Relaxed structures: Ibam Ba2ZnBi2(010) on P-1 HfZrO4(001) [baddeleyite (001)]

1 cell of Ba2ZnBi2(010) on 2 of HfZrO4(001), with [001] along [1-10]; the film is strained by +2.9% and −0.2% in the plane and −0.4% along its normal. The learned potential PET-MAD placed the film on the substrate, for up to three pairs of terminations. DFT then relaxed up to 6 Å on each side of the interface, with the rest of the substrate held and the rest of the film rigid, and the same atoms of each slab alone.

The interface (16 Ba, 16 Bi, 16 Hf, 64 O, 8 Zn and 16 Zr atoms), relaxed in r2SCAN+rVV10:
136
Lattice="-5.1058 5.1936 0 -5.1307 -5.1936 0 0 0 61.44" pbc="T T F"
O -7.438 -1.474 6.788
O -2.32 -1.474 6.788
O -5.143 -4.119 7.13
O -5.13 1.075 7.13
Zr -8.68 -0.184 7.684
Zr -3.561 -0.184 7.684
Hf -6.309 -2.714 7.965
Hf -6.297 2.479 7.965
O -4.774 -1.516 8.447
O -4.761 3.677 8.447
O -7.875 1.356 8.854
O -2.757 1.356 8.854
O -7.499 -1.195 9.358
O -2.381 -1.195 9.358
O -5.559 -3.468 9.894
O -5.547 1.725 9.894
Hf -3.865 -2.338 10.269
Hf -3.852 2.856 10.269
Zr -6.73 0.26 10.651
Zr -1.612 0.26 10.651
O -5.064 -0.885 11.014
O -5.051 4.308 11.014
O -8.319 1.36 11.61
O -3.2 1.36 11.61
O -7.856 -1.332 11.92
O -2.737 -1.332 11.92
O -6.02 0.894 12.606
O -0.902 0.894 12.606
Zr -9.411 -0.194 12.881
Zr -4.292 -0.194 12.881
Hf -7.201 -2.783 13.309
Hf -7.189 2.41 13.309
O -5.474 -1.713 13.586
O -5.461 3.48 13.586
O -8.753 1.296 14.29
O -3.635 1.296 14.29
O -8.27 -1.251 14.506
O -3.152 -1.251 14.506
O -6.444 -3.435 15.209
O -6.431 1.758 15.209
Hf -4.716 -2.366 15.486
Hf -4.704 2.828 15.486
Zr -7.612 0.239 15.914
Zr -2.494 0.239 15.914
O -5.885 -0.85 16.189
O -5.872 4.344 16.189
O -4.086 -3.826 16.902
O -4.074 1.368 16.902
O -8.694 -1.334 17.118
O -3.575 -1.334 17.118
O -6.883 0.883 17.83
O -1.764 0.883 17.83
Zr -5.155 -0.206 18.105
Zr -5.142 4.988 18.105
Hf -2.945 -2.794 18.533
Hf -2.933 2.399 18.533
O -6.336 -1.725 18.81
O -6.324 3.469 18.81
O -4.51 -3.909 19.514
O -4.497 1.284 19.514
O -4.014 -1.262 19.73
O -4.002 3.932 19.73
O -7.294 1.747 20.433
O -2.175 1.747 20.433
Hf -5.579 -2.377 20.71
Hf -5.566 2.817 20.71
Zr -8.475 0.228 21.138
Zr -3.357 0.228 21.138
O -6.747 -0.861 21.413
O -1.629 -0.861 21.413
O -4.941 -3.843 22.11
O -4.92 1.353 22.1
O -4.45 -1.346 22.397
O -4.439 3.849 22.401
O -7.729 0.894 23.025
O -2.609 0.893 23.03
Zr -6.02 -0.21 23.357
Zr -0.912 -0.219 23.356
Hf -3.826 -2.845 23.763
Hf -3.803 2.354 23.75
O -7.214 -1.722 24.035
O -2.098 -1.733 24.028
O -5.347 -3.952 24.681
O -5.316 1.264 24.651
O -4.857 -1.263 25.14
O -4.842 3.915 25.161
O -8.073 1.533 25.627
O -2.949 1.561 25.644
Hf -6.468 -2.419 25.898
Hf -6.461 2.74 25.893
Zr -9.246 0.197 26.492
Zr -4.089 0.22 26.507
O -2.451 -1.105 26.862
O -7.511 -1.03 26.879
O -5.37 -3.428 27.241
O -5.531 1.582 27.226
Ba -6.963 2.438 29.317
Ba -6.536 -2.333 29.377
Bi -9.504 -0.262 29.643
Bi -3.94 0.225 29.673
Zn -1.61 0.004 31.226
Zn -4.184 2.591 31.245
Bi -6.963 -2.849 32.876
Bi -6.509 2.833 32.861
Ba -4.384 -0.214 33.182
Ba -9.076 0.2 33.17
Ba -6.954 -2.834 36.472
Ba -6.495 2.811 36.471
Bi -4.384 -0.235 36.795
Bi -9.066 0.214 36.797
Zn -4.169 -2.609 38.41
Zn -6.72 -0.015 38.403
Bi -6.512 -2.386 40.019
Bi -6.936 2.358 40.017
Ba -9.506 -0.239 40.342
Ba -3.94 0.213 40.344
Ba -6.507 -2.383 43.634
Ba -6.942 2.359 43.635
Bi -9.502 -0.235 43.958
Bi -3.948 0.214 43.959
Zn -1.602 -0.015 45.566
Zn -4.157 2.584 45.573
Bi -6.948 -2.835 47.18
Bi -6.5 2.808 47.182
Ba -4.388 -0.239 47.505
Ba -9.058 0.213 47.507
Ba -6.954 -2.834 50.797
Ba -6.495 2.811 50.796
Bi -4.367 -0.236 51.143
Bi -9.081 0.216 51.145
Zn -4.167 -2.603 52.737
Zn -6.719 -0.007 52.714
Bi -6.519 -2.368 54.368
Bi -6.926 2.354 54.371
Ba -9.456 -0.181 54.626
Ba -3.985 0.163 54.627

The strained slab of Ibam Ba2ZnBi2(010) alone (16 Ba, 16 Bi and 8 Zn atoms), relaxed in r2SCAN+rVV10:
40
Lattice="-5.1058 5.1936 0 -5.1307 -5.1936 0 0 0 38.4" pbc="T T F"
Ba -6.55 -2.416 6.61
Ba -6.907 2.417 6.609
Bi -9.499 -0.234 6.816
Bi -3.959 0.236 6.814
Zn -1.611 0.001 8.44
Zn -4.164 2.597 8.466
Bi -6.944 -2.83 10.079
Bi -6.515 2.829 10.079
Ba -4.388 -0.213 10.374
Ba -9.071 0.211 10.376
Ba -6.958 -2.832 13.686
Ba -6.498 2.813 13.685
Bi -4.387 -0.233 14.009
Bi -9.07 0.216 14.011
Zn -4.173 -2.607 15.624
Zn -6.724 -0.013 15.617
Bi -6.516 -2.383 17.233
Bi -6.939 2.361 17.231
Ba -9.509 -0.237 17.556
Ba -3.943 0.216 17.558
Ba -6.511 -2.38 20.848
Ba -6.945 2.362 20.849
Bi -9.505 -0.233 21.172
Bi -3.952 0.216 21.174
Zn -1.605 -0.013 22.78
Zn -4.16 2.587 22.787
Bi -6.952 -2.832 24.394
Bi -6.503 2.81 24.396
Ba -4.391 -0.236 24.719
Ba -9.062 0.216 24.721
Ba -6.958 -2.832 28.011
Ba -6.498 2.813 28.011
Bi -4.37 -0.234 28.357
Bi -9.085 0.219 28.359
Zn -6.722 -0.004 29.928
Zn -4.17 -2.6 29.952
Bi -6.522 -2.366 31.582
Bi -6.929 2.357 31.585
Ba -9.459 -0.178 31.84
Ba -3.988 0.166 31.841

The interface (16 Ba, 16 Bi, 16 Hf, 64 O, 8 Zn and 16 Zr atoms), relaxed in r2SCAN+rVV10:
136
Lattice="-5.1058 5.1936 0 -5.1307 -5.1936 0 0 0 61.44" pbc="T T F"
O -7.01 -1.061 6.873
O -1.892 -1.061 6.873
O -4.662 -3.581 7.193
O -4.649 1.612 7.193
Hf -3.125 -2.327 7.796
Hf -3.113 2.866 7.796
Zr -5.858 0.219 8.001
Zr -0.74 0.219 8.001
O -4.362 -1.016 8.537
O -4.349 4.178 8.537
O -7.433 1.336 8.933
O -2.315 1.336 8.933
O -7.093 -1.351 9.455
O -1.974 -1.351 9.455
O -5.138 -4.221 9.972
O -5.126 0.973 9.972
Zr -8.574 -0.189 10.366
Zr -3.456 -0.189 10.366
Hf -6.318 -2.779 10.748
Hf -6.305 2.415 10.748
O -4.654 -1.647 11.113
O -4.642 3.546 11.113
O -7.881 1.329 11.699
O -2.763 1.329 11.699
O -7.433 -1.22 12.016
O -2.314 -1.22 12.016
O -5.581 -3.424 12.687
O -5.569 1.769 12.687
Hf -3.854 -2.354 12.964
Hf -3.841 2.839 12.964
Zr -6.75 0.25 13.392
Zr -1.632 0.25 13.392
O -5.022 -0.838 13.667
O -5.01 4.355 13.667
O -8.329 1.379 14.38
O -3.211 1.379 14.38
O -7.831 -1.323 14.596
O -2.713 -1.323 14.596
O -6.02 0.894 15.308
O -0.902 0.894 15.308
Zr -9.411 -0.194 15.583
Zr -4.292 -0.194 15.583
Hf -7.201 -2.783 16.011
Hf -7.189 2.41 16.011
O -5.474 -1.713 16.288
O -5.461 3.48 16.288
O -8.753 1.296 16.991
O -3.635 1.296 16.991
O -8.27 -1.251 17.207
O -3.152 -1.251 17.207
O -6.444 -3.435 17.911
O -6.431 1.758 17.911
Hf -4.716 -2.366 18.188
Hf -4.704 2.828 18.188
Zr -7.612 0.239 18.616
Zr -2.494 0.239 18.616
O -5.885 -0.85 18.891
O -5.872 4.344 18.891
O -4.086 -3.826 19.604
O -4.074 1.368 19.604
O -8.694 -1.334 19.819
O -3.575 -1.334 19.819
O -6.883 0.883 20.532
O -1.764 0.883 20.532
Zr -5.155 -0.206 20.807
Zr -5.142 4.988 20.807
Hf -2.945 -2.794 21.235
Hf -2.933 2.399 21.235
O -6.336 -1.725 21.512
O -6.324 3.469 21.512
O -4.494 -3.917 22.191
O -4.483 1.271 22.186
O -4.028 -1.279 22.49
O -3.993 3.932 22.467
O -7.263 1.731 23.113
O -2.175 1.739 23.14
Hf -5.572 2.83 23.41
Hf -5.607 -2.369 23.454
Zr -3.37 0.221 23.839
Zr -8.441 0.257 23.849
O -1.639 -0.879 24.127
O -6.718 -0.853 24.207
O -4.869 1.396 24.746
O -4.845 -3.784 24.754
O -4.414 3.916 25.135
O -4.418 -1.289 25.278
O -2.56 0.912 25.726
O -7.648 0.968 25.779
Zr -0.937 -0.227 26.065
Zr -6.048 -0.206 26.221
Hf -3.703 2.404 26.312
Hf -3.755 -2.815 26.506
O -7.111 -1.799 26.832
O -1.946 -1.718 26.933
O -5.18 -4.048 27.261
O -4.97 1.262 27.33
Ba -6.658 -3.456 29.278
Bi -4.104 -1.068 29.445
Bi -8.622 -0.401 29.407
Ba -6.134 2.303 29.36
Zn -3.915 -3.348 31.146
Zn -6.426 -0.749 31.104
Bi -6.243 -3.14 32.802
Bi -6.644 1.585 32.781
Ba -9.181 -0.958 33.07
Ba -3.675 -0.579 33.074
Ba -6.222 -3.167 36.376
Ba -6.657 1.575 36.377
Bi -9.217 -1.02 36.7
Bi -3.663 -0.571 36.702
Zn -1.317 -0.8 38.308
Zn -3.872 1.8 38.316
Bi -6.663 -3.619 39.922
Bi -6.215 2.023 39.925
Ba -4.102 -1.023 40.248
Ba -8.773 -0.571 40.249
Ba -6.669 -3.619 43.54
Ba -6.209 2.026 43.539
Bi -4.098 -1.02 43.863
Bi -8.781 -0.571 43.865
Zn -3.884 -3.393 45.478
Zn -6.435 -0.8 45.471
Bi -6.227 -3.17 47.087
Bi -6.65 1.574 47.085
Ba -9.221 -1.023 47.41
Ba -3.655 -0.571 47.412
Ba -6.222 -3.167 50.702
Ba -6.657 1.575 50.702
Bi -9.2 -1.021 51.048
Bi -3.678 -0.568 51.05
Zn -1.315 -0.791 52.619
Zn -3.869 1.806 52.643
Bi -6.653 -3.623 54.276
Bi -6.221 2.041 54.274
Ba -4.052 -0.965 54.531
Ba -8.818 -0.621 54.532
